Relaxed structures from a DFT study of these cases:
- the reaction Zn(SCH3)* + CH3SH(g) → Zn(SCH3)2* + H* (on O) at a top Zn atom (originally bonded to 3 O) on bare wurtzite ZnO(10-10)
- the reaction Zn(SCH3)2* + 2 H* (on O) → Zn vacancy holding 2 H + Zn(SCH3)2(g) at a top Zn atom (originally bonded to 3 O) on bare wurtzite ZnO(10-10)
- the reaction Zn* + 2 CH3SH(g) → Zn vacancy holding 2 H + Zn(SCH3)2(g) at a top Zn atom (originally bonded to 3 O) on bare wurtzite ZnO(10-10)
- the etch reaction ZnO(s) + 2 CH3SH(g) → Zn(SCH3)2(g) + H2O(g) of bulk ZnO (P63mc)
- a top Zn atom (originally bonded to 3 O) carrying 1 SCH3 (the surface has 1 H on its O atoms) on bare wurtzite ZnO(10-10)
- a top Zn atom (originally bonded to 3 O) carrying 2 SCH3 (the surface has 2 H on its O atoms) on bare wurtzite ZnO(10-10)

They can include metastable forms and reference structures, such as a clean host or a free molecule. Learned potentials proposed many of the starting structures, and made any amorphous part.

A slab (C2H8O64S2Zn64), relaxed in r2SCAN+rVV10 with the first 64 atoms held:
140
Lattice="12.232 0 0 -5.4269 10.9622 0 0 0 30" pbc="T T F"
O 2.527 0.332 6
O 8.643 0.332 6
O 4.228 3.072 6
O 10.344 3.072 6
O -0.187 5.813 6
O 5.929 5.813 6
O 1.514 8.554 6
O 7.63 8.554 6
Zn 0.992 1.289 6.344
Zn 7.108 1.289 6.344
Zn 2.693 4.03 6.344
Zn 8.809 4.03 6.344
Zn -1.722 6.77 6.344
Zn 4.394 6.77 6.344
Zn -0.02 9.511 6.344
Zn 6.096 9.511 6.344
Zn 3.892 1.382 6.815
Zn 10.008 1.382 6.815
Zn -0.522 4.123 6.815
Zn 5.593 4.123 6.815
Zn 1.179 6.863 6.815
Zn 7.295 6.863 6.815
Zn -3.236 9.604 6.815
Zn 2.88 9.604 6.815
O 5.562 0.35 6.964
O 11.678 0.35 6.964
O 1.147 3.091 6.964
O 7.263 3.091 6.964
O 2.848 5.832 6.964
O 8.964 5.832 6.964
O -1.566 8.572 6.964
O 4.55 8.572 6.964
O 3.349 1.715 8.765
O 9.465 1.715 8.765
O -1.066 4.455 8.765
O 5.05 4.455 8.765
O 0.635 7.196 8.765
O 6.751 7.196 8.765
O -3.779 9.936 8.765
O 2.336 9.936 8.765
Zn 6.102 0.01 8.878
Zn 12.218 0.01 8.878
Zn 1.687 2.75 8.878
Zn 7.803 2.75 8.878
Zn 3.389 5.491 8.878
Zn 9.505 5.491 8.878
Zn -1.026 8.231 8.878
Zn 5.09 8.231 8.878
Zn 3.021 0.02 9.675
Zn 9.136 0.02 9.675
Zn 4.722 2.76 9.675
Zn 10.838 2.76 9.675
Zn 0.307 5.501 9.675
Zn 6.423 5.501 9.675
Zn 2.008 8.242 9.675
Zn 8.124 8.242 9.675
O 0.285 1.722 9.758
O 6.401 1.722 9.758
O 1.986 4.463 9.758
O 8.102 4.463 9.758
O -2.428 7.203 9.758
O 3.688 7.203 9.758
O -0.727 9.944 9.758
O 5.389 9.944 9.758
O 7.597 8.573 11.521
O 2.51 0.334 11.561
O 8.587 0.371 11.552
Zn 0.838 1.368 11.64
Zn 6.896 1.401 11.64
O 4.222 3.06 11.615
O 10.31 3.098 11.565
Zn 2.543 4.103 11.638
Zn 8.631 4.129 11.615
O -0.21 5.813 11.568
O 5.908 5.835 11.563
Zn -1.881 6.861 11.603
Zn 4.232 6.876 11.635
O 1.473 8.572 11.56
Zn -0.2 9.634 11.638
Zn 5.936 9.611 11.635
Zn 10.01 1.368 12.421
Zn -0.495 4.095 12.433
Zn 1.195 6.857 12.432
Zn 2.863 9.624 12.44
O 11.665 0.353 12.54
Zn 3.863 1.335 12.548
O 7.255 3.112 12.547
Zn 5.583 4.167 12.511
O 2.856 5.815 12.547
O 8.959 5.832 12.528
Zn 7.281 6.912 12.489
O -1.563 8.537 12.519
O 4.526 8.587 12.526
Zn -3.256 9.582 12.491
O 5.565 0.344 12.581
O 1.159 3.071 12.566
O 9.439 1.732 14.343
O 6.841 7.241 14.33
O -3.77 9.832 14.309
Zn 7.726 2.673 14.401
O -1.106 4.49 14.368
Zn 9.474 5.55 14.352
O 0.604 7.199 14.354
Zn 5.147 8.227 14.429
Zn -1.029 8.347 14.392
O 2.321 9.967 14.357
O 3.358 1.601 14.473
Zn 1.726 2.683 14.52
O 5.136 4.486 14.455
Zn 3.414 5.482 14.482
Zn -5.368 10.92 14.467
Zn 6.04 0.03 14.552
Zn -1.209 2.641 14.901
Zn 0.52 5.368 14.901
Zn 2.184 8.148 14.927
Zn 3.908 10.865 14.946
Zn 4.837 2.667 15.025
O 0.296 1.683 15.282
O 2.042 4.417 15.281
O 8.116 4.45 15.293
O 3.735 7.199 15.264
O -0.716 9.92 15.348
O 5.439 9.916 15.295
O 6.413 1.734 15.368
Zn 6.354 5.666 15.411
O -2.431 7.213 15.357
Zn -2.419 10.81 15.448
Zn 7.968 8.355 15.653
H 8.302 4.322 16.232
H -2.148 7.062 16.266
S 7.075 6.648 17.335
S -3.583 10.027 17.302
H 4.906 7.743 17.351
H -1.401 8.982 17.555
C 5.698 7.594 18.081
C -2.282 9.098 18.187
H 6.096 8.557 18.398
H -2.684 8.128 18.485
H 5.32 7.042 18.939
H -2.004 9.651 19.083

A slab (C2H8O64S2Zn64), relaxed in r2SCAN+rVV10 with the first 64 atoms held:
140
Lattice="12.232 0 0 -5.4269 10.9622 0 0 0 30" pbc="T T F"
O 2.527 0.332 6
O 8.643 0.332 6
O 4.228 3.072 6
O 10.344 3.072 6
O -0.187 5.813 6
O 5.929 5.813 6
O 1.514 8.554 6
O 7.63 8.554 6
Zn 0.992 1.289 6.344
Zn 7.108 1.289 6.344
Zn 2.693 4.03 6.344
Zn 8.809 4.03 6.344
Zn -1.722 6.77 6.344
Zn 4.394 6.77 6.344
Zn -0.02 9.511 6.344
Zn 6.096 9.511 6.344
Zn 3.892 1.382 6.815
Zn 10.008 1.382 6.815
Zn -0.522 4.123 6.815
Zn 5.593 4.123 6.815
Zn 1.179 6.863 6.815
Zn 7.295 6.863 6.815
Zn -3.236 9.604 6.815
Zn 2.88 9.604 6.815
O 5.562 0.35 6.964
O 11.678 0.35 6.964
O 1.147 3.091 6.964
O 7.263 3.091 6.964
O 2.848 5.832 6.964
O 8.964 5.832 6.964
O -1.566 8.572 6.964
O 4.55 8.572 6.964
O 3.349 1.715 8.765
O 9.465 1.715 8.765
O -1.066 4.455 8.765
O 5.05 4.455 8.765
O 0.635 7.196 8.765
O 6.751 7.196 8.765
O -3.779 9.936 8.765
O 2.336 9.936 8.765
Zn 6.102 0.01 8.878
Zn 12.218 0.01 8.878
Zn 1.687 2.75 8.878
Zn 7.803 2.75 8.878
Zn 3.389 5.491 8.878
Zn 9.505 5.491 8.878
Zn -1.026 8.231 8.878
Zn 5.09 8.231 8.878
Zn 3.021 0.02 9.675
Zn 9.136 0.02 9.675
Zn 4.722 2.76 9.675
Zn 10.838 2.76 9.675
Zn 0.307 5.501 9.675
Zn 6.423 5.501 9.675
Zn 2.008 8.242 9.675
Zn 8.124 8.242 9.675
O 0.285 1.722 9.758
O 6.401 1.722 9.758
O 1.986 4.463 9.758
O 8.102 4.463 9.758
O -2.428 7.203 9.758
O 3.688 7.203 9.758
O -0.727 9.944 9.758
O 5.389 9.944 9.758
O 8.582 0.355 11.547
O 7.588 8.578 11.521
O 2.503 0.337 11.562
Zn 0.84 1.365 11.616
Zn 6.897 1.405 11.649
O 4.221 3.076 11.618
O 10.306 3.102 11.567
Zn 2.551 4.12 11.636
Zn 8.607 4.141 11.636
O -0.19 5.824 11.562
O 5.908 5.829 11.564
Zn -1.867 6.868 11.601
Zn 4.235 6.865 11.646
O 1.477 8.564 11.558
Zn -0.192 9.625 11.631
Zn 5.92 9.595 11.63
Zn 9.968 1.383 12.419
Zn -0.516 4.121 12.421
Zn 1.21 6.856 12.441
Zn 2.867 9.61 12.438
O 11.65 0.376 12.528
Zn 3.876 1.343 12.522
O 7.255 3.09 12.549
Zn 5.606 4.169 12.549
O 8.983 5.851 12.501
Zn 7.29 6.9 12.5
O -1.56 8.547 12.517
Zn -3.248 9.568 12.474
O 5.554 0.336 12.562
O 1.138 3.066 12.568
O 2.861 5.806 12.588
O 4.528 8.579 12.551
O 9.428 1.686 14.347
O 0.587 7.214 14.349
O 6.826 7.234 14.328
O -3.786 9.849 14.295
O 2.292 9.959 14.34
Zn 6.795 10.817 14.345
Zn 1.781 2.76 14.419
O -1.05 4.525 14.356
Zn 9.415 5.528 14.374
Zn -1.052 8.344 14.399
Zn 6.021 0.028 14.527
O 3.342 1.627 14.45
Zn 7.727 2.786 14.501
O 5.162 4.5 14.49
Zn 3.467 5.484 14.544
Zn 5.137 8.172 14.476
Zn 10.816 2.781 14.921
Zn 0.558 5.408 14.922
Zn 2.15 8.159 14.94
Zn 4.86 2.677 15.014
Zn 3.859 10.836 14.958
O 0.214 1.733 15.288
O 6.408 1.706 15.333
O 2.046 4.41 15.325
O 8.194 4.439 15.277
O -2.45 7.246 15.343
O 3.686 7.218 15.31
O 5.417 9.92 15.303
Zn 6.618 5.557 15.449
O -0.735 9.925 15.351
Zn -2.408 10.828 15.415
Zn 7.95 8.356 15.648
H 0.43 1.505 16.207
H -2.192 7.05 16.251
S -3.768 10.333 17.202
S 7.116 6.816 17.345
H 4.851 7.711 17.279
C 5.673 7.737 17.991
H -1.674 9.397 17.992
H 5.975 8.768 18.169
C -2.619 9.671 18.458
H 5.369 7.272 18.927
H -3.083 8.795 18.911
H -2.442 10.425 19.222

A slab (C2H8O64S2Zn64), relaxed in r2SCAN+rVV10 with the first 64 atoms held:
140
Lattice="12.232 0 0 -5.4269 10.9622 0 0 0 30" pbc="T T F"
O 2.527 0.332 6
O 8.643 0.332 6
O 4.228 3.072 6
O 10.344 3.072 6
O -0.187 5.813 6
O 5.929 5.813 6
O 1.514 8.554 6
O 7.63 8.554 6
Zn 0.992 1.289 6.344
Zn 7.108 1.289 6.344
Zn 2.693 4.03 6.344
Zn 8.809 4.03 6.344
Zn -1.722 6.77 6.344
Zn 4.394 6.77 6.344
Zn -0.02 9.511 6.344
Zn 6.096 9.511 6.344
Zn 3.892 1.382 6.815
Zn 10.008 1.382 6.815
Zn -0.522 4.123 6.815
Zn 5.593 4.123 6.815
Zn 1.179 6.863 6.815
Zn 7.295 6.863 6.815
Zn -3.236 9.604 6.815
Zn 2.88 9.604 6.815
O 5.562 0.35 6.964
O 11.678 0.35 6.964
O 1.147 3.091 6.964
O 7.263 3.091 6.964
O 2.848 5.832 6.964
O 8.964 5.832 6.964
O -1.566 8.572 6.964
O 4.55 8.572 6.964
O 3.349 1.715 8.765
O 9.465 1.715 8.765
O -1.066 4.455 8.765
O 5.05 4.455 8.765
O 0.635 7.196 8.765
O 6.751 7.196 8.765
O -3.779 9.936 8.765
O 2.336 9.936 8.765
Zn 6.102 0.01 8.878
Zn 12.218 0.01 8.878
Zn 1.687 2.75 8.878
Zn 7.803 2.75 8.878
Zn 3.389 5.491 8.878
Zn 9.505 5.491 8.878
Zn -1.026 8.231 8.878
Zn 5.09 8.231 8.878
Zn 3.021 0.02 9.675
Zn 9.136 0.02 9.675
Zn 4.722 2.76 9.675
Zn 10.838 2.76 9.675
Zn 0.307 5.501 9.675
Zn 6.423 5.501 9.675
Zn 2.008 8.242 9.675
Zn 8.124 8.242 9.675
O 0.285 1.722 9.758
O 6.401 1.722 9.758
O 1.986 4.463 9.758
O 8.102 4.463 9.758
O -2.428 7.203 9.758
O 3.688 7.203 9.758
O -0.727 9.944 9.758
O 5.389 9.944 9.758
O 7.594 8.576 11.52
O 2.49 0.331 11.567
O 8.588 0.366 11.556
Zn 0.828 1.38 11.635
O 4.223 3.072 11.613
O 10.317 3.106 11.558
Zn 8.621 4.134 11.629
O -0.196 5.815 11.56
O 5.906 5.836 11.562
Zn -1.869 6.857 11.602
Zn 4.233 6.864 11.634
O 1.466 8.559 11.558
Zn -0.21 9.622 11.631
Zn 5.94 9.602 11.622
Zn 6.897 1.418 11.65
Zn 2.546 4.113 11.65
Zn 9.987 1.4 12.418
Zn -0.496 4.106 12.438
Zn 1.203 6.843 12.437
Zn 2.852 9.613 12.411
O 5.548 0.341 12.543
Zn 3.854 1.35 12.531
Zn 5.603 4.166 12.535
O 8.983 5.84 12.51
Zn 7.309 6.889 12.478
O -1.578 8.543 12.515
O 4.527 8.599 12.542
Zn -3.263 9.574 12.496
O 11.639 0.346 12.554
O 1.159 3.067 12.58
O 7.263 3.101 12.555
O 2.868 5.819 12.577
O 9.456 1.763 14.342
O -1.089 4.518 14.345
O 0.569 7.188 14.345
O 6.835 7.263 14.299
O -3.805 9.831 14.328
O 2.299 9.934 14.333
Zn 0.122 0.047 14.389
Zn 9.4 5.48 14.384
Zn 5.116 8.086 14.372
Zn -1.065 8.321 14.389
Zn 6.009 0.029 14.492
O 3.365 1.609 14.465
Zn 1.73 2.69 14.542
Zn 7.747 2.839 14.51
O 5.151 4.494 14.469
Zn 3.455 5.478 14.541
Zn 9.159 0.014 14.908
Zn -1.23 2.713 14.943
Zn 0.532 5.362 14.905
Zn 2.118 8.13 14.936
Zn 4.88 2.666 15
O 0.262 1.701 15.303
O 6.446 1.696 15.302
O 2.051 4.42 15.304
O 8.139 4.484 15.342
O 3.688 7.237 15.287
O -0.709 9.903 15.32
O 5.35 9.961 15.317
Zn 6.571 5.578 15.434
O -2.467 7.221 15.359
Zn -2.389 10.822 15.432
Zn 7.996 8.328 15.656
H -2.133 7.009 16.238
H 5.541 9.811 16.254
S 6.586 7.03 17.227
S -3.506 10.119 17.311
H 8.559 5.749 17.858
H -1.991 8.317 17.999
H -1.225 9.901 18.103
C -2.15 9.358 18.278
C 7.813 6.341 18.387
H 8.284 7.16 18.927
H 7.298 5.698 19.1
H -2.412 9.4 19.334

A slab (C2H8O64S2Zn64), relaxed in r2SCAN+rVV10 with the first 64 atoms held:
140
Lattice="12.232 0 0 -5.4269 10.9622 0 0 0 30" pbc="T T F"
O 2.527 0.332 6
O 8.643 0.332 6
O 4.228 3.072 6
O 10.344 3.072 6
O -0.187 5.813 6
O 5.929 5.813 6
O 1.514 8.554 6
O 7.63 8.554 6
Zn 0.992 1.289 6.344
Zn 7.108 1.289 6.344
Zn 2.693 4.03 6.344
Zn 8.809 4.03 6.344
Zn -1.722 6.77 6.344
Zn 4.394 6.77 6.344
Zn -0.02 9.511 6.344
Zn 6.096 9.511 6.344
Zn 3.892 1.382 6.815
Zn 10.008 1.382 6.815
Zn -0.522 4.123 6.815
Zn 5.593 4.123 6.815
Zn 1.179 6.863 6.815
Zn 7.295 6.863 6.815
Zn -3.236 9.604 6.815
Zn 2.88 9.604 6.815
O 5.562 0.35 6.964
O 11.678 0.35 6.964
O 1.147 3.091 6.964
O 7.263 3.091 6.964
O 2.848 5.832 6.964
O 8.964 5.832 6.964
O -1.566 8.572 6.964
O 4.55 8.572 6.964
O 3.349 1.715 8.765
O 9.465 1.715 8.765
O -1.066 4.455 8.765
O 5.05 4.455 8.765
O 0.635 7.196 8.765
O 6.751 7.196 8.765
O -3.779 9.936 8.765
O 2.336 9.936 8.765
Zn 6.102 0.01 8.878
Zn 12.218 0.01 8.878
Zn 1.687 2.75 8.878
Zn 7.803 2.75 8.878
Zn 3.389 5.491 8.878
Zn 9.505 5.491 8.878
Zn -1.026 8.231 8.878
Zn 5.09 8.231 8.878
Zn 3.021 0.02 9.675
Zn 9.136 0.02 9.675
Zn 4.722 2.76 9.675
Zn 10.838 2.76 9.675
Zn 0.307 5.501 9.675
Zn 6.423 5.501 9.675
Zn 2.008 8.242 9.675
Zn 8.124 8.242 9.675
O 0.285 1.722 9.758
O 6.401 1.722 9.758
O 1.986 4.463 9.758
O 8.102 4.463 9.758
O -2.428 7.203 9.758
O 3.688 7.203 9.758
O -0.727 9.944 9.758
O 5.389 9.944 9.758
O 7.578 8.562 11.539
O 2.498 0.336 11.573
O 8.618 0.357 11.574
Zn 0.816 1.384 11.635
Zn 6.919 1.362 11.635
O 4.222 3.105 11.574
O 10.312 3.083 11.554
Zn 2.543 4.149 11.635
Zn 8.628 4.104 11.61
O -0.209 5.809 11.57
O 5.918 5.858 11.563
Zn -1.873 6.858 11.61
Zn 4.239 6.888 11.648
O 1.474 8.575 11.564
Zn -0.205 9.609 11.648
Zn 5.91 9.612 11.641
Zn 3.889 1.396 12.441
Zn 1.178 6.86 12.443
Zn -3.246 9.559 12.382
Zn 2.886 9.604 12.448
O 11.666 0.351 12.538
Zn 10.009 1.406 12.5
O 1.18 3.079 12.527
O 7.255 3.067 12.524
Zn -0.505 4.069 12.453
Zn 5.623 4.166 12.471
O 8.956 5.822 12.465
Zn 7.289 6.89 12.549
O 5.538 0.337 12.572
O 2.849 5.844 12.557
O -1.584 8.547 12.567
O 4.548 8.578 12.576
O -1.041 4.424 14.336
Zn 9.515 5.402 14.276
O -3.871 9.927 14.31
O 3.329 1.701 14.365
O 9.486 1.741 14.405
Zn 7.76 2.687 14.417
O 5.115 4.494 14.373
O 0.605 7.211 14.372
O 6.937 7.301 14.406
O 2.285 9.935 14.357
Zn 12.086 0.112 14.495
Zn 1.649 2.767 14.477
Zn 3.427 5.5 14.496
Zn -1.1 8.207 14.493
Zn 5.227 8.236 14.514
Zn 0.605 10.949 14.531
H -4.188 9.058 14.632
Zn 0.503 5.376 14.92
Zn 2.218 8.11 14.931
Zn 4.873 2.697 14.955
Zn -2.298 10.88 14.987
Zn 3.826 10.886 14.97
O 8.085 4.446 15.171
H -3.354 7.392 15.243
O 0.29 1.749 15.301
O 6.394 1.697 15.325
O 2.051 4.449 15.307
Zn 6.457 5.64 15.261
O -2.45 7.046 15.331
O 3.779 7.207 15.285
O -0.79 9.889 15.334
O 5.375 9.958 15.344
Zn -1.325 2.738 15.4
Zn 8.466 4.606 17.047
H -0.909 5.67 17.06
H 7.99 7.706 17.301
H 0.313 4.437 17.528
H 6.267 8.101 17.475
S 10.335 3.488 17.57
S 6.58 5.726 17.625
C -0.676 4.847 17.74
C 7.079 7.478 17.849
H -0.703 5.218 18.762
H 7.231 7.659 18.91

A slab (C2H8O64S2Zn64), relaxed in r2SCAN+rVV10 with the first 64 atoms held:
140
Lattice="12.232 0 0 -5.4269 10.9622 0 0 0 30" pbc="T T F"
O 2.527 0.332 6
O 8.643 0.332 6
O 4.228 3.072 6
O 10.344 3.072 6
O -0.187 5.813 6
O 5.929 5.813 6
O 1.514 8.554 6
O 7.63 8.554 6
Zn 0.992 1.289 6.344
Zn 7.108 1.289 6.344
Zn 2.693 4.03 6.344
Zn 8.809 4.03 6.344
Zn -1.722 6.77 6.344
Zn 4.394 6.77 6.344
Zn -0.02 9.511 6.344
Zn 6.096 9.511 6.344
Zn 3.892 1.382 6.815
Zn 10.008 1.382 6.815
Zn -0.522 4.123 6.815
Zn 5.593 4.123 6.815
Zn 1.179 6.863 6.815
Zn 7.295 6.863 6.815
Zn -3.236 9.604 6.815
Zn 2.88 9.604 6.815
O 5.562 0.35 6.964
O 11.678 0.35 6.964
O 1.147 3.091 6.964
O 7.263 3.091 6.964
O 2.848 5.832 6.964
O 8.964 5.832 6.964
O -1.566 8.572 6.964
O 4.55 8.572 6.964
O 3.349 1.715 8.765
O 9.465 1.715 8.765
O -1.066 4.455 8.765
O 5.05 4.455 8.765
O 0.635 7.196 8.765
O 6.751 7.196 8.765
O -3.779 9.936 8.765
O 2.336 9.936 8.765
Zn 6.102 0.01 8.878
Zn 12.218 0.01 8.878
Zn 1.687 2.75 8.878
Zn 7.803 2.75 8.878
Zn 3.389 5.491 8.878
Zn 9.505 5.491 8.878
Zn -1.026 8.231 8.878
Zn 5.09 8.231 8.878
Zn 3.021 0.02 9.675
Zn 9.136 0.02 9.675
Zn 4.722 2.76 9.675
Zn 10.838 2.76 9.675
Zn 0.307 5.501 9.675
Zn 6.423 5.501 9.675
Zn 2.008 8.242 9.675
Zn 8.124 8.242 9.675
O 0.285 1.722 9.758
O 6.401 1.722 9.758
O 1.986 4.463 9.758
O 8.102 4.463 9.758
O -2.428 7.203 9.758
O 3.688 7.203 9.758
O -0.727 9.944 9.758
O 5.389 9.944 9.758
O 8.594 0.376 11.549
O 1.447 8.571 11.536
O 7.603 8.571 11.54
O 2.472 0.313 11.576
Zn 6.911 1.42 11.65
O 4.224 3.11 11.589
O 10.321 3.073 11.563
Zn 2.517 4.113 11.646
Zn 8.639 4.108 11.632
O -0.17 5.834 11.577
O 5.916 5.833 11.571
Zn 4.22 6.831 11.603
Zn -1.84 6.875 11.618
Zn -0.221 9.626 11.639
Zn 5.965 9.647 11.601
Zn 0.79 1.349 11.668
Zn -0.499 4.113 12.43
Zn 7.375 6.829 12.378
O 4.507 8.608 12.385
Zn 2.812 9.623 12.42
O 5.527 0.365 12.535
Zn 3.849 1.392 12.452
Zn 9.989 1.375 12.462
Zn 5.603 4.162 12.544
O 9.022 5.815 12.523
Zn 1.227 6.887 12.49
Zn -3.275 9.569 12.545
O 11.641 0.313 12.647
O 1.147 3.052 12.559
O 7.261 3.104 12.57
O 2.867 5.813 12.551
O -1.573 8.556 12.564
Zn 5.097 8.229 14.154
O -1.086 4.422 14.324
O 6.852 7.302 14.257
O 2.311 9.968 14.295
O 3.328 1.716 14.382
O 9.439 1.73 14.388
Zn 9.439 5.45 14.433
O 0.716 7.268 14.375
Zn -0.98 8.311 14.446
O -3.83 9.786 14.411
Zn 6.063 0.056 14.467
Zn 1.646 2.745 14.532
Zn 7.762 2.831 14.534
O 5.087 4.558 14.451
Zn 3.341 5.507 14.503
H 7.494 7.988 14.545
Zn 6.8 10.832 14.602
Zn -1.194 2.629 14.945
Zn 4.859 2.718 14.966
Zn 0.377 5.485 14.985
Zn -2.352 10.833 14.951
Zn 3.831 10.895 14.958
O 3.748 7.28 15.168
O 0.294 1.617 15.339
O 6.396 1.741 15.314
O 1.929 4.486 15.283
O 8.046 4.545 15.304
Zn 2.05 8.305 15.331
O -0.735 9.979 15.316
O -1.956 6.922 15.4
O 5.28 9.762 15.444
Zn 6.478 5.579 15.462
H -2.447 7.255 16.155
Zn 4.575 8.28 16.737
H 7.863 8.218 16.814
H 7.072 0.146 17.049
H 8.841 0.181 17.302
S 6.056 6.702 17.461
S 2.503 8.88 17.57
C 2.467 10.709 17.641
C 7.647 7.575 17.668
H 8.424 6.821 17.791
H 7.596 8.182 18.57
H 7.763 0.039 18.681
